Relaxed structures: Fm-3m BaF2(110) on Fm-3m MgO(100)

2 cells of BaF2(110) on 6 of MgO(100), with [001] along [011]; the film is strained by +2.0% and −3.9% in the plane and +1.1% along its normal. The learned potential PET-MAD placed the film on the substrate, for up to three pairs of terminations. DFT then relaxed up to 6 Å on each side of the interface, with the rest of the substrate held and the rest of the film rigid, and the same atoms of each slab alone.

The interface (18 Ba, 36 F, 54 Mg and 54 O atoms), relaxed in r2SCAN+rVV10:
162
Lattice="5.9181 0 0 0 8.8772 0 0 0 50.4" pbc="T T F"
Mg 2.956 0 6.805
Mg 5.915 0 6.805
O 1.477 1.479 6.789
O 4.436 1.479 6.789
Mg 2.956 2.959 6.805
Mg 5.915 2.959 6.805
O 1.477 4.438 6.789
O 4.436 4.438 6.789
Mg 2.956 5.918 6.805
Mg 5.915 5.918 6.805
O 1.477 7.397 6.789
O 4.436 7.397 6.789
O 2.956 -0.001 8.912
O 5.915 -0.001 8.912
Mg 1.477 1.479 8.893
Mg 4.436 1.479 8.893
O 2.956 2.958 8.912
O 5.915 2.958 8.912
Mg 1.477 4.439 8.893
Mg 4.436 4.439 8.893
O 2.956 5.918 8.912
O 5.915 5.918 8.912
Mg 1.477 7.397 8.893
Mg 4.436 7.397 8.893
Mg 2.957 0 10.988
Mg 5.916 0 10.988
O 1.478 1.479 11.005
O 4.437 1.479 11.005
Mg 2.957 2.959 10.988
Mg 5.916 2.959 10.988
O 1.478 4.438 11.005
O 4.437 4.438 11.005
Mg 2.957 5.918 10.988
Mg 5.916 5.918 10.988
O 1.478 7.397 11.005
O 4.437 7.397 11.005
O 0 0 13.088
O 2.959 0 13.088
Mg 1.48 1.48 13.088
Mg 4.439 1.48 13.088
O 0 2.959 13.088
O 2.959 2.959 13.088
Mg 1.48 4.439 13.088
Mg 4.439 4.439 13.088
O 0 5.918 13.088
O 2.959 5.918 13.088
Mg 1.48 7.398 13.088
Mg 4.439 7.398 13.088
Mg 0 0 15.18
Mg 2.959 0 15.18
O 1.48 1.48 15.18
O 4.439 1.48 15.18
Mg 0 2.959 15.18
Mg 2.959 2.959 15.18
O 1.48 4.439 15.18
O 4.439 4.439 15.18
Mg 0 5.918 15.18
Mg 2.959 5.918 15.18
O 1.48 7.398 15.18
O 4.439 7.398 15.18
O 0 0 17.272
O 2.959 0 17.272
Mg 1.48 1.48 17.272
Mg 4.439 1.48 17.272
O 0 2.959 17.272
O 2.959 2.959 17.272
Mg 1.48 4.439 17.272
Mg 4.439 4.439 17.272
O 0 5.918 17.272
O 2.959 5.918 17.272
Mg 1.48 7.398 17.272
Mg 4.439 7.398 17.272
Mg 2.962 0 19.354
Mg 5.915 0 19.354
O 1.48 1.494 19.363
O 4.439 1.493 19.365
Mg 2.962 2.976 19.38
Mg 5.916 2.976 19.38
O 1.48 4.439 19.392
O 4.439 4.439 19.387
Mg 2.962 5.901 19.38
Mg 5.915 5.901 19.38
O 1.48 7.383 19.363
O 4.439 7.384 19.365
O 2.963 0 21.393
O 5.915 0 21.392
Mg 1.48 1.518 21.43
Mg 1.48 7.36 21.43
Mg 4.439 1.508 21.455
O 2.967 2.967 21.518
O 5.911 2.967 21.517
O 2.967 5.91 21.517
O 5.911 5.91 21.517
Mg 4.439 7.37 21.455
Mg 1.48 4.439 21.564
Mg 4.439 4.439 21.563
Mg 0.052 0 23.356
Mg 2.909 0 23.358
O 1.48 1.429 23.506
O 1.48 7.448 23.505
O 4.44 1.397 23.594
O 4.44 7.481 23.593
Mg 0.041 2.885 23.715
Mg 2.92 2.885 23.716
O 1.48 4.439 23.704
Mg 0.04 5.993 23.712
Mg 2.92 5.993 23.716
O 4.439 4.439 23.755
F 2.984 2.348 25.941
F 5.899 2.345 25.943
F 2.984 6.534 25.94
F 5.898 6.538 25.945
Ba 4.445 0.004 26.075
Ba 4.444 4.442 26.358
F 0.011 0.005 28.191
F 2.962 0.004 28.189
Ba 1.486 2.222 28.156
Ba 1.486 6.664 28.155
F 0.079 4.443 28.4
F 2.894 4.443 28.401
Ba 4.446 0.004 30.447
F 0.008 2.202 30.427
F 2.965 2.202 30.426
F 0.008 6.684 30.427
F 2.965 6.685 30.427
Ba 4.446 4.443 30.505
F 0.013 0.004 32.652
F 2.961 0.006 32.653
Ba 1.487 2.225 32.652
F 0.013 4.443 32.652
F 2.961 4.445 32.653
Ba 1.487 6.663 32.652
Ba 4.446 0.005 34.852
F 0.002 2.225 34.852
F 2.972 2.224 34.852
Ba 4.446 4.444 34.852
F 0.002 6.664 34.852
F 2.972 6.662 34.852
F 0.013 0.004 37.052
F 2.961 0.006 37.052
Ba 1.487 2.225 37.052
F 0.013 4.443 37.052
F 2.961 4.445 37.052
Ba 1.487 6.663 37.052
Ba 4.447 0.004 39.243
Ba 4.447 4.443 39.243
F 0.009 2.223 39.271
F 2.969 2.222 39.27
F 0.009 6.661 39.271
F 2.969 6.661 39.27
F 0 0.001 41.466
F 2.976 0.002 41.467
Ba 1.488 2.22 41.524
F 0 4.44 41.466
F 2.976 4.44 41.467
Ba 1.488 6.659 41.524
Ba 4.447 4.436 43.546
Ba 4.447 8.874 43.546
F 3.064 2.216 43.612
F 5.832 2.217 43.613
F 3.064 6.654 43.612
F 5.832 6.656 43.613

The strained slab of Fm-3m BaF2(110) alone (18 Ba and 36 F atoms), relaxed in r2SCAN+rVV10:
54
Lattice="5.9181 0 0 0 8.8772 0 0 0 30.72" pbc="T T F"
F 3.056 2.22 6.613
F 5.846 2.22 6.612
F 3.056 6.658 6.613
F 5.846 6.658 6.612
Ba 4.451 0.001 6.661
Ba 4.451 4.439 6.661
Ba 1.491 2.221 8.698
Ba 1.491 6.66 8.698
F 0.003 0.002 8.751
F 2.98 0.002 8.75
F 0.003 4.44 8.751
F 2.98 4.44 8.75
F 0.009 2.223 10.949
F 2.973 2.223 10.95
F 0.009 6.661 10.949
F 2.973 6.662 10.95
Ba 4.45 0.004 10.971
Ba 4.45 4.442 10.971
F 0.017 0.004 13.16
F 2.965 0.006 13.16
Ba 1.491 2.225 13.16
F 0.017 4.443 13.16
F 2.965 4.445 13.16
Ba 1.491 6.663 13.16
Ba 4.45 0.006 15.36
F 0.005 2.226 15.36
F 2.976 2.224 15.36
Ba 4.45 4.444 15.36
F 0.005 6.664 15.36
F 2.976 6.662 15.36
F 0.017 0.004 17.56
F 2.965 0.006 17.56
Ba 1.491 2.225 17.56
F 0.017 4.443 17.56
F 2.965 4.445 17.56
Ba 1.491 6.663 17.56
Ba 4.45 0.005 19.75
F 0.013 2.223 19.779
F 2.973 2.222 19.778
Ba 4.45 4.443 19.75
F 0.013 6.662 19.779
F 2.973 6.661 19.778
F 0.003 0.002 21.973
F 2.98 0.002 21.974
Ba 1.492 2.221 22.032
F 0.003 4.44 21.973
F 2.98 4.441 21.974
Ba 1.492 6.659 22.032
F 3.068 2.216 24.119
F 5.835 2.217 24.12
Ba 4.45 4.436 24.054
F 3.068 6.655 24.119
F 5.835 6.656 24.12
Ba 4.45 8.875 24.054
